Relaxed structures: P63/mmc Ti(10-10) on P212121 Ag2SiO3(011)

4 cells of Ti(10-10) on 1 of Ag2SiO3(011), with [0001] along [100]; the film is strained by +3.8% and −1.9% in the plane and −1.4% along its normal. The learned potential PET-MAD placed the film on the substrate, for up to three pairs of terminations. DFT then relaxed up to 6 Å on each side of the interface, with the rest of the substrate held and the rest of the film rigid, and the same atoms of each slab alone.

The interface (32 Ag, 48 O, 16 Si and 40 Ti atoms), relaxed in r2SCAN+rVV10:
136
Lattice="4.551 0 0 0 12.1664 0 0 0 48" pbc="T T F"
Ag 4.371 3.546 7.183
Ag 0.287 8.115 7.157
O 4.254 0.268 7.419
O 0.191 6.083 7.52
O 0.984 10.034 7.482
Ag 2.677 1.463 7.973
Si 0.278 11.234 8.289
Ag 2.411 8.595 8.669
O 1.278 2.842 8.797
O 3 4.776 8.783
Si 4.192 5.878 9.011
O 3.707 10.571 9.344
O 1.406 11.855 9.357
Si 1.903 4.03 9.721
O 3.62 7.138 9.866
O 0.741 5.157 10.019
Ag 4.427 1.774 10.188
Si 2.536 11.179 10.333
Ag 0.465 8.568 10.797
O 2.537 3.501 11.087
O 3.203 0.213 11.209
O 1.936 10.04 11.292
Ag 2.399 6.651 11.81
Ag 1.829 1.544 12.243
Ag 4.105 4.401 12.245
Ag 0.098 11.482 12.622
O 4.137 8.018 13.092
O 0.928 5.716 13.344
O 0.414 2.526 13.507
Ag 2.722 9.54 13.588
Si 0.231 6.968 14.117
Ag 2.177 4.149 14.399
O 3.176 0.788 14.461
O 1.348 11.019 14.454
Si 4.32 1.916 14.842
O 1.375 7.709 15.049
O 3.651 6.378 15.163
Si 2.044 0.004 15.37
O 0.9 1.132 15.752
O 3.623 3.067 15.759
Ag 4.453 9.937 15.813
Si 2.507 7.118 16.095
Ag 0.446 4.546 16.625
O 2.69 11.56 16.705
O 3.203 8.37 16.868
O 1.861 6.069 17.121
Ag 2.374 2.605 17.59
Ag 4.105 0.376 17.97
Ag 1.829 9.686 17.967
Ag 0.098 7.457 18.346
O 4.137 3.993 18.816
O 0.928 1.691 19.069
O 0.414 10.668 19.232
Ag 2.722 5.515 19.312
Si 0.231 2.943 19.841
Ag 2.177 0.124 20.123
O 1.348 6.995 20.178
O 3.176 8.93 20.185
Si 4.32 10.058 20.566
O 1.375 3.684 20.774
O 3.651 2.353 20.887
Si 2.044 8.146 21.095
Ag 4.453 5.913 21.538
O 0.9 9.273 21.476
O 3.623 11.209 21.483
Si 2.507 3.093 21.82
Ag 0.446 0.521 22.349
O 2.69 7.536 22.429
O 3.203 4.346 22.592
O 1.861 2.044 22.845
Ag 2.374 10.746 23.315
Ag 1.829 5.661 23.691
Ag 4.105 8.518 23.694
Ag 0.224 3.326 24.173
Ag 2.914 1.119 24.477
O 0.489 6.78 24.809
O 0.866 9.998 25.021
O 3.378 4.833 25.59
O 4.239 0.184 25.797
Ag 2.171 8.337 25.784
O 1.709 2.82 26.049
Si 4.411 6.037 26.075
Si 0.344 10.961 26.215
Si 2.267 4.194 26.639
O 1.071 5.297 26.919
O 3.547 7.063 26.952
O 3.799 10.088 27.181
Ag 4.363 1.864 27.333
O 1.566 11.35 27.27
O 3.109 4.172 28.052
Si 2.708 10.747 28.221
Ag 4.41 8.198 28.667
Ag 2 1.951 28.786
Ag 2.129 6.502 28.878
O 3.676 11.602 29.252
O 1.86 10.104 29.524
Ti 4.067 3.844 29.659
Ti 4.426 1.007 30.219
Ti 0.011 10.14 30.613
Ti 4.441 6.857 30.906
Ti 2.203 8.464 30.855
Ti 2.239 11.722 30.918
Ti 2.129 5.165 31.19
Ti 2.279 2.479 31.301
Ti 4.532 11.736 32.736
Ti 4.539 2.464 32.808
Ti 4.49 5.175 32.77
Ti 0.009 8.614 32.827
Ti 2.269 6.93 33.283
Ti 2.253 10.098 33.352
Ti 2.251 0.917 33.562
Ti 2.242 3.908 33.674
Ti 4.516 0.922 35.281
Ti 4.516 3.964 35.281
Ti 4.516 7.006 35.281
Ti 4.516 10.047 35.281
Ti 2.242 2.447 36.029
Ti 2.242 5.489 36.029
Ti 2.242 8.53 36.029
Ti 2.242 11.572 36.029
Ti 4.508 2.435 37.778
Ti 4.508 5.477 37.778
Ti 4.508 8.518 37.778
Ti 4.508 11.56 37.778
Ti 2.234 0.921 38.493
Ti 2.234 3.962 38.493
Ti 2.234 7.004 38.493
Ti 2.234 10.046 38.493
Ti 4.51 0.903 40.141
Ti 4.51 3.944 40.141
Ti 4.51 6.986 40.141
Ti 4.51 10.027 40.141
Ti 2.233 2.431 40.87
Ti 2.233 5.472 40.87
Ti 2.233 8.514 40.87
Ti 2.233 11.556 40.87

The slab of P212121 Ag2SiO3(011) alone (32 Ag, 48 O and 16 Si atoms), relaxed in r2SCAN+rVV10:
96
Lattice="4.551 0 0 0 12.1664 0 0 0 35.84" pbc="T T F"
Ag 4.371 3.546 7.13
Ag 0.287 8.115 7.104
O 4.254 0.268 7.366
O 0.984 10.034 7.429
O 0.191 6.083 7.468
Ag 2.677 1.463 7.92
Si 0.278 11.234 8.236
Ag 2.411 8.595 8.616
O 1.278 2.842 8.744
O 3 4.776 8.731
Si 4.192 5.878 8.959
O 3.707 10.571 9.292
O 1.406 11.855 9.305
Si 1.903 4.03 9.669
O 3.62 7.138 9.814
O 0.741 5.157 9.966
Ag 4.427 1.774 10.135
Si 2.536 11.179 10.281
Ag 0.465 8.568 10.745
O 2.537 3.501 11.034
O 3.203 0.213 11.156
O 1.936 10.04 11.239
Ag 2.399 6.651 11.757
Ag 1.829 1.544 12.19
Ag 4.105 4.401 12.193
Ag 0.098 11.482 12.57
O 4.137 8.018 13.039
O 0.928 5.716 13.292
O 0.414 2.526 13.455
Ag 2.722 9.54 13.535
Si 0.231 6.968 14.065
Ag 2.177 4.149 14.347
O 3.176 0.788 14.408
O 1.348 11.019 14.401
Si 4.32 1.916 14.79
O 1.375 7.709 14.997
O 3.651 6.378 15.111
Si 2.044 0.004 15.318
O 0.9 1.132 15.699
O 3.623 3.067 15.706
Ag 4.453 9.937 15.761
Si 2.507 7.118 16.043
Ag 0.446 4.546 16.572
O 2.69 11.56 16.653
O 3.203 8.37 16.816
O 1.861 6.069 17.068
Ag 2.374 2.605 17.538
Ag 4.105 0.376 17.917
Ag 1.829 9.686 17.915
Ag 0.098 7.457 18.294
O 4.137 3.993 18.763
O 0.928 1.691 19.016
O 0.414 10.668 19.179
Ag 2.722 5.515 19.26
Si 0.231 2.943 19.789
Ag 2.177 0.124 20.071
O 1.348 6.995 20.125
O 3.176 8.93 20.132
Si 4.32 10.058 20.514
O 1.375 3.684 20.721
O 3.651 2.353 20.835
Si 2.044 8.146 21.042
O 0.9 9.273 21.424
O 3.623 11.209 21.431
Ag 4.453 5.913 21.485
Si 2.507 3.093 21.767
Ag 0.446 0.521 22.297
O 2.69 7.536 22.377
O 3.203 4.346 22.54
O 1.861 2.044 22.793
Ag 2.374 10.746 23.262
Ag 1.829 5.661 23.639
Ag 4.105 8.518 23.642
Ag 0.129 3.402 24.054
O 4.207 0.032 24.594
O 0.924 9.853 24.671
O 0.251 6.561 24.782
Ag 2.739 1.506 25.087
Si 0.248 11.047 25.546
Ag 2.129 8.268 25.674
O 3.023 4.896 25.863
O 1.331 2.923 26.013
Si 4.175 6.032 26.153
O 3.664 10.374 26.518
O 1.41 11.653 26.546
Si 1.913 4.185 26.864
O 0.734 5.302 27.087
O 3.537 7.223 27.067
Ag 0.136 1.455 27.21
Si 2.541 10.992 27.591
Ag 0.384 8.603 27.901
O 3.24 0.022 28.406
O 2.459 3.986 28.358
O 1.976 9.781 28.458
Ag 2.567 1.953 28.721
Ag 2.086 6.514 28.701

The strained slab of P63/mmc Ti(10-10) alone (40 Ti atoms), relaxed in r2SCAN+rVV10:
40
Lattice="4.551 0 0 0 12.1664 0 0 0 24" pbc="T T F"
Ti 4.547 0.936 6.699
Ti 4.547 3.973 6.698
Ti 4.547 7.019 6.699
Ti 4.547 10.056 6.699
Ti 2.272 2.459 7.448
Ti 2.272 5.5 7.45
Ti 2.272 8.541 7.448
Ti 2.272 11.584 7.45
Ti 4.548 2.446 9.13
Ti 4.548 5.488 9.13
Ti 4.548 8.529 9.13
Ti 4.548 11.571 9.13
Ti 2.272 0.93 9.866
Ti 2.273 3.972 9.866
Ti 2.273 7.013 9.866
Ti 2.273 10.055 9.865
Ti 4.549 0.928 11.624
Ti 4.549 3.969 11.624
Ti 4.549 7.011 11.624
Ti 4.549 10.053 11.624
Ti 2.275 2.452 12.373
Ti 2.275 5.494 12.373
Ti 2.275 8.536 12.373
Ti 2.275 11.577 12.373
Ti 4.541 2.44 14.121
Ti 4.541 5.482 14.121
Ti 4.541 8.524 14.121
Ti 4.541 11.565 14.121
Ti 2.267 0.926 14.837
Ti 2.267 3.968 14.837
Ti 2.267 7.009 14.837
Ti 2.267 10.051 14.837
Ti 4.542 0.908 16.485
Ti 4.542 3.949 16.485
Ti 4.542 6.991 16.485
Ti 4.542 10.033 16.485
Ti 2.265 2.436 17.214
Ti 2.265 5.478 17.214
Ti 2.265 8.519 17.214
Ti 2.265 11.561 17.214

The interface (32 Ag, 48 O, 16 Si and 40 Ti atoms), relaxed in r2SCAN+rVV10:
136
Lattice="4.551 0 0 0 12.1664 0 0 0 48" pbc="T T F"
Ag 2.48 10.631 6.769
Ag 2.22 6.231 6.981
O 0.06 6.269 7.439
O 4.108 11.939 7.412
O 0.822 9.606 7.711
Ag 2.729 1.306 8.026
Si 0.183 10.886 8.474
O 3.141 4.556 8.691
Ag 2.147 8.26 8.812
O 1.329 2.659 8.88
Si 4.229 5.767 8.924
O 1.307 11.644 9.412
O 3.595 10.332 9.542
Si 1.986 3.905 9.657
O 0.882 5.129 9.839
O 3.561 6.944 9.862
Ag 4.419 1.723 10.228
Si 2.433 11.062 10.467
Ag 0.338 8.42 10.928
O 2.575 3.521 11.104
O 3.132 0.151 11.221
O 1.778 9.99 11.455
Ag 2.326 6.505 11.755
Ag 1.829 1.544 12.284
Ag 4.105 4.401 12.287
Ag 0.098 11.482 12.664
O 4.137 8.018 13.133
O 0.928 5.716 13.386
O 0.414 2.526 13.549
Ag 2.722 9.54 13.629
Si 0.231 6.968 14.159
Ag 2.177 4.149 14.441
O 3.176 0.788 14.502
O 1.348 11.019 14.495
Si 4.32 1.916 14.884
O 1.375 7.709 15.091
O 3.651 6.378 15.205
Si 2.044 0.004 15.412
O 0.9 1.132 15.793
O 3.623 3.067 15.8
Ag 4.453 9.937 15.855
Si 2.507 7.118 16.137
Ag 0.446 4.546 16.666
O 2.69 11.56 16.747
O 3.203 8.37 16.91
O 1.861 6.069 17.163
Ag 2.374 2.605 17.632
Ag 4.105 0.376 18.011
Ag 1.829 9.686 18.009
Ag 0.098 7.457 18.388
O 4.137 3.993 18.858
O 0.928 1.691 19.11
O 0.414 10.668 19.273
Ag 2.722 5.515 19.354
Si 0.231 2.943 19.883
Ag 2.177 0.124 20.165
O 1.348 6.995 20.22
O 3.176 8.93 20.227
Si 4.32 10.058 20.608
O 1.375 3.684 20.815
O 3.651 2.353 20.929
Si 2.044 8.146 21.136
O 0.9 9.273 21.518
O 3.623 11.209 21.525
Ag 4.453 5.913 21.579
Si 2.507 3.093 21.861
Ag 0.446 0.521 22.391
O 2.69 7.536 22.471
O 3.203 4.346 22.634
O 1.861 2.044 22.887
Ag 2.374 10.746 23.356
Ag 1.829 5.661 23.733
Ag 4.105 8.518 23.736
Ag 0.138 3.399 24.132
O 4.045 12.154 24.557
O 0.282 6.587 24.824
O 0.855 9.867 24.935
Ag 2.733 1.592 25.156
Si 0.195 11.186 25.608
O 3.169 4.838 25.971
Ag 2.138 8.403 25.957
O 1.294 2.943 26.066
Si 4.233 6.081 26.207
O 1.363 11.945 26.482
Si 1.96 4.168 26.835
O 3.707 10.781 26.83
O 0.866 5.372 27.128
O 3.562 7.242 27.098
Si 2.422 11.434 27.586
O 2.461 3.776 28.351
O 2.704 0.559 28.526
O 1.949 10.202 28.531
Ag 0.303 1.47 28.922
Ag 0.046 4.285 29.1
Ag 4.352 9.806 29.134
Ag 4.29 7.059 29.185
Ti 2.336 3.762 30.285
Ti 2.499 0.914 30.416
Ti 2.098 9.921 30.475
Ti 2.073 7.044 30.824
Ti 0.068 2.471 31.472
Ti 4.403 8.551 31.546
Ti 4.529 11.577 31.484
Ti 4.549 5.392 31.552
Ti 2.285 2.404 33.032
Ti 2.239 11.522 33.044
Ti 2.264 5.355 33.102
Ti 2.186 8.545 33.164
Ti 4.505 0.877 33.872
Ti 4.529 3.896 33.942
Ti 4.535 6.941 33.865
Ti 4.5 10.048 33.914
Ti 2.245 0.895 35.638
Ti 2.245 3.937 35.638
Ti 2.245 6.979 35.638
Ti 2.245 10.02 35.638
Ti 4.522 2.42 36.386
Ti 4.522 5.462 36.386
Ti 4.522 8.503 36.386
Ti 4.522 11.545 36.386
Ti 2.237 2.408 38.135
Ti 2.237 5.45 38.135
Ti 2.237 8.491 38.135
Ti 2.237 11.533 38.135
Ti 4.514 0.894 38.851
Ti 4.514 3.935 38.851
Ti 4.514 6.977 38.851
Ti 4.514 10.019 38.851
Ti 2.238 0.876 40.499
Ti 2.238 3.917 40.499
Ti 2.238 6.959 40.499
Ti 2.238 10 40.499
Ti 4.512 2.404 41.227
Ti 4.512 5.445 41.227
Ti 4.512 8.487 41.227
Ti 4.512 11.528 41.227

The slab of P212121 Ag2SiO3(011) alone (32 Ag, 48 O and 16 Si atoms), relaxed in r2SCAN+rVV10:
96
Lattice="4.551 0 0 0 12.1664 0 0 0 35.84" pbc="T T F"
Ag 2.48 10.631 6.683
Ag 2.22 6.231 6.895
O 4.108 11.939 7.326
O 0.06 6.269 7.353
O 0.822 9.606 7.625
Ag 2.729 1.306 7.94
Si 0.183 10.886 8.387
O 3.141 4.556 8.605
Ag 2.147 8.26 8.726
O 1.329 2.659 8.794
Si 4.229 5.767 8.838
O 1.307 11.644 9.326
O 3.595 10.332 9.456
Si 1.986 3.905 9.571
O 0.882 5.129 9.752
O 3.561 6.944 9.776
Ag 4.419 1.723 10.142
Si 2.433 11.062 10.38
Ag 0.338 8.42 10.842
O 2.575 3.521 11.018
O 3.132 0.151 11.135
O 1.778 9.99 11.369
Ag 2.326 6.505 11.668
Ag 1.829 1.544 12.198
Ag 4.105 4.401 12.201
Ag 0.098 11.482 12.578
O 4.137 8.018 13.047
O 0.928 5.716 13.3
O 0.414 2.526 13.463
Ag 2.722 9.54 13.543
Si 0.231 6.968 14.073
O 3.176 0.788 14.416
Ag 2.177 4.149 14.354
O 1.348 11.019 14.409
Si 4.32 1.916 14.797
O 1.375 7.709 15.005
O 3.651 6.378 15.119
Si 2.044 0.004 15.326
O 0.9 1.132 15.707
O 3.623 3.067 15.714
Ag 4.453 9.937 15.769
Si 2.507 7.118 16.051
Ag 0.446 4.546 16.58
O 2.69 11.56 16.661
O 3.203 8.37 16.823
O 1.861 6.069 17.076
Ag 2.374 2.605 17.546
Ag 4.105 0.376 17.925
Ag 1.829 9.686 17.922
Ag 0.098 7.457 18.302
O 4.137 3.993 18.771
O 0.928 1.691 19.024
O 0.414 10.668 19.187
Ag 2.722 5.515 19.267
Si 0.231 2.943 19.797
Ag 2.177 0.124 20.079
O 1.348 6.995 20.133
O 3.176 8.93 20.14
Si 4.32 10.058 20.522
O 1.375 3.684 20.729
O 3.651 2.353 20.843
Si 2.044 8.146 21.05
O 0.9 9.273 21.432
O 3.623 11.209 21.439
Ag 4.453 5.913 21.493
Si 2.507 3.093 21.775
Ag 0.446 0.521 22.304
O 2.69 7.536 22.385
O 3.203 4.346 22.548
O 1.861 2.044 22.801
Ag 2.374 10.746 23.27
Ag 1.829 5.661 23.647
Ag 4.105 8.518 23.649
Ag 0.067 3.531 24.163
O 4.044 0.076 24.471
O 0.852 9.913 24.713
O 0.284 6.536 24.811
Ag 2.608 1.649 25.005
Si 0.148 11.171 25.46
Ag 2.136 8.339 25.691
O 1.276 3.102 26.093
O 3.16 4.915 26.09
Si 4.254 6.147 26.26
O 1.303 11.901 26.393
O 3.57 10.593 26.515
Si 1.95 4.293 27.008
O 3.591 7.398 27.031
Ag 4.405 1.809 27.139
O 0.866 5.511 27.224
Si 2.446 11.349 27.453
Ag 0.434 8.767 27.883
O 3.079 0.458 28.227
O 2.337 3.813 28.499
O 1.827 10.292 28.514
Ag 4.495 3.857 28.959
Ag 0.19 11.59 29.169

The interface (32 Ag, 48 O, 16 Si and 40 Ti atoms), relaxed in r2SCAN+rVV10:
136
Lattice="4.551 0 0 0 12.1664 0 0 0 48" pbc="T T F"
Ag 2.529 10.782 6.83
Ag 3.874 8.224 7.016
O 4.176 12.051 7.457
O 0.881 9.734 7.69
O 0.366 6.529 7.898
Ag 2.805 1.415 8.062
Si 0.221 10.983 8.526
O 3.14 4.727 8.811
O 1.389 2.723 8.897
Ag 1.955 7.893 8.917
Si 4.272 5.831 9.191
O 3.623 10.373 9.538
O 1.353 11.684 9.474
Si 2.04 3.94 9.731
O 0.867 5.055 10.092
O 3.608 6.971 10.188
Ag 4.46 1.817 10.298
Si 2.488 11.086 10.518
O 2.687 3.428 11.126
Ag 0.367 8.505 11.071
O 3.18 0.166 11.292
O 1.847 10.011 11.509
Ag 2.305 6.508 11.927
Ag 1.829 1.544 12.39
Ag 4.105 4.401 12.393
Ag 0.098 11.482 12.769
O 4.137 8.018 13.239
O 0.928 5.716 13.492
O 0.414 2.526 13.654
Ag 2.722 9.54 13.735
Si 0.231 6.968 14.264
Ag 2.177 4.149 14.546
O 3.176 0.788 14.608
O 1.348 11.019 14.601
Si 4.32 1.916 14.989
O 1.375 7.709 15.197
O 3.651 6.378 15.31
Si 2.044 0.004 15.518
O 0.9 1.132 15.899
O 3.623 3.067 15.906
Ag 4.453 9.937 15.961
Si 2.507 7.118 16.242
Ag 0.446 4.546 16.772
O 2.69 11.56 16.852
O 3.203 8.37 17.015
O 1.861 6.069 17.268
Ag 2.374 2.605 17.738
Ag 4.105 0.376 18.117
Ag 1.829 9.686 18.114
Ag 0.098 7.457 18.494
O 4.137 3.993 18.963
O 0.928 1.691 19.216
O 0.414 10.668 19.379
Ag 2.722 5.515 19.459
Si 0.231 2.943 19.989
Ag 2.177 0.124 20.271
O 1.348 6.995 20.325
O 3.176 8.93 20.332
Si 4.32 10.058 20.714
O 1.375 3.684 20.921
O 3.651 2.353 21.035
Si 2.044 8.146 21.242
O 0.9 9.273 21.623
O 3.623 11.209 21.63
Ag 4.453 5.913 21.685
Si 2.507 3.093 21.967
Ag 0.446 0.521 22.496
O 2.69 7.536 22.577
O 3.203 4.346 22.74
O 1.861 2.044 22.992
Ag 2.374 10.746 23.462
Ag 1.829 5.661 23.839
Ag 4.105 8.518 23.841
Ag 0.14 3.331 24.275
O 1.001 9.806 24.849
O 4.492 0.175 24.915
Ag 2.443 1.419 25.075
O 0.608 6.821 25.432
Si 0.298 10.986 25.685
Ag 2.38 8.102 26.074
O 3.39 4.986 26.207
O 3.518 10.332 26.39
Ag 0.081 1.936 26.703
Si 4.545 6.058 26.701
O 1.216 11.333 27.017
O 2.314 2.694 27.121
Si 2.474 4.266 27.356
O 1.091 5.099 27.427
Si 2.621 10.82 27.649
O 3.845 6.943 27.889
O 3.136 12.058 28.533
O 2.523 9.488 28.557
O 3.073 4.534 28.891
Ag 0.463 8.58 29.084
Ag 0.74 0.422 29.151
Ag 0.636 3.14 29.16
Ti 3.352 6.324 29.829
Ti 3 0.16 30.5
Ti 2.796 9.408 30.476
Ti 2.983 3.434 30.589
Ti 0.64 10.768 31.439
Ti 0.724 1.758 31.474
Ti 0.737 4.963 31.49
Ti 0.755 7.665 31.54
Ti 3.007 4.987 32.933
Ti 3.016 7.834 33.016
Ti 2.98 1.816 33.062
Ti 2.956 10.913 33.054
Ti 0.686 0.263 33.84
Ti 0.712 3.357 33.811
Ti 0.715 9.364 33.845
Ti 0.728 6.356 33.942
Ti 2.989 0.28 35.6
Ti 2.989 3.322 35.6
Ti 2.989 6.364 35.6
Ti 2.989 9.405 35.6
Ti 0.715 1.805 36.348
Ti 0.715 4.847 36.348
Ti 0.715 7.888 36.348
Ti 0.715 10.93 36.348
Ti 2.981 1.793 38.097
Ti 2.981 4.835 38.097
Ti 2.981 7.876 38.097
Ti 2.981 10.918 38.097
Ti 0.707 0.279 38.812
Ti 0.707 3.32 38.812
Ti 0.707 6.362 38.812
Ti 0.707 9.403 38.812
Ti 2.983 0.261 40.461
Ti 2.983 3.302 40.461
Ti 2.983 6.344 40.461
Ti 2.983 9.385 40.461
Ti 0.705 1.789 41.189
Ti 0.705 4.83 41.189
Ti 0.705 7.872 41.189
Ti 0.705 10.913 41.189

The slab of P212121 Ag2SiO3(011) alone (32 Ag, 48 O and 16 Si atoms), relaxed in r2SCAN+rVV10:
96
Lattice="4.551 0 0 0 12.1664 0 0 0 35.84" pbc="T T F"
Ag 2.529 10.782 6.661
Ag 3.874 8.224 6.848
O 4.176 12.051 7.288
O 0.881 9.734 7.522
O 0.366 6.529 7.73
Ag 2.805 1.415 7.894
Si 0.221 10.983 8.358
O 3.14 4.727 8.642
O 1.389 2.723 8.729
Ag 1.955 7.893 8.748
Si 4.272 5.831 9.023
O 1.353 11.684 9.306
O 3.623 10.373 9.37
Si 2.04 3.94 9.562
O 0.867 5.055 9.924
O 3.608 6.971 10.019
Ag 4.46 1.817 10.13
Si 2.488 11.086 10.35
Ag 0.367 8.505 10.902
O 2.687 3.428 10.958
O 3.18 0.166 11.124
O 1.847 10.011 11.341
Ag 2.305 6.508 11.758
Ag 1.829 1.544 12.222
Ag 4.105 4.401 12.224
Ag 0.098 11.482 12.601
O 4.137 8.018 13.07
O 0.928 5.716 13.323
O 0.414 2.526 13.486
Ag 2.722 9.54 13.567
Si 0.231 6.968 14.096
O 3.176 0.788 14.44
Ag 2.177 4.149 14.378
O 1.348 11.019 14.433
Si 4.32 1.916 14.821
O 1.375 7.709 15.028
O 3.651 6.378 15.142
Si 2.044 0.004 15.349
O 0.9 1.132 15.731
O 3.623 3.067 15.738
Ag 4.453 9.937 15.792
Si 2.507 7.118 16.074
Ag 0.446 4.546 16.604
O 2.69 11.56 16.684
O 3.203 8.37 16.847
O 1.861 6.069 17.1
Ag 2.374 2.605 17.569
Ag 4.105 0.376 17.949
Ag 1.829 9.686 17.946
Ag 0.098 7.457 18.325
O 4.137 3.993 18.795
O 0.928 1.691 19.047
O 0.414 10.668 19.21
Ag 2.722 5.515 19.291
Si 0.231 2.943 19.82
Ag 2.177 0.124 20.102
O 1.348 6.995 20.157
O 3.176 8.93 20.164
Si 4.32 10.058 20.545
O 1.375 3.684 20.753
O 3.651 2.353 20.866
Si 2.044 8.146 21.074
Ag 4.453 5.913 21.517
O 0.9 9.273 21.455
O 3.623 11.209 21.462
Si 2.507 3.093 21.798
Ag 0.446 0.521 22.328
O 2.69 7.536 22.408
O 3.203 4.346 22.571
O 1.861 2.044 22.824
Ag 2.374 10.746 23.294
Ag 1.829 5.661 23.67
Ag 4.105 8.518 23.673
Ag 0.067 3.532 24.187
O 4.042 0.078 24.493
O 0.85 9.915 24.736
O 0.286 6.538 24.836
Ag 2.607 1.651 25.028
Si 0.147 11.173 25.483
Ag 2.135 8.34 25.714
O 1.277 3.105 26.117
O 3.16 4.918 26.115
Si 4.255 6.149 26.285
O 1.302 11.904 26.415
O 3.569 10.595 26.538
Si 1.951 4.295 27.033
O 3.592 7.401 27.055
Ag 4.404 1.813 27.161
O 0.866 5.513 27.25
Si 2.445 11.352 27.475
Ag 0.434 8.771 27.906
O 3.077 0.462 28.248
O 2.338 3.814 28.523
O 1.825 10.297 28.538
Ag 4.496 3.858 28.984
Ag 0.189 11.595 29.192
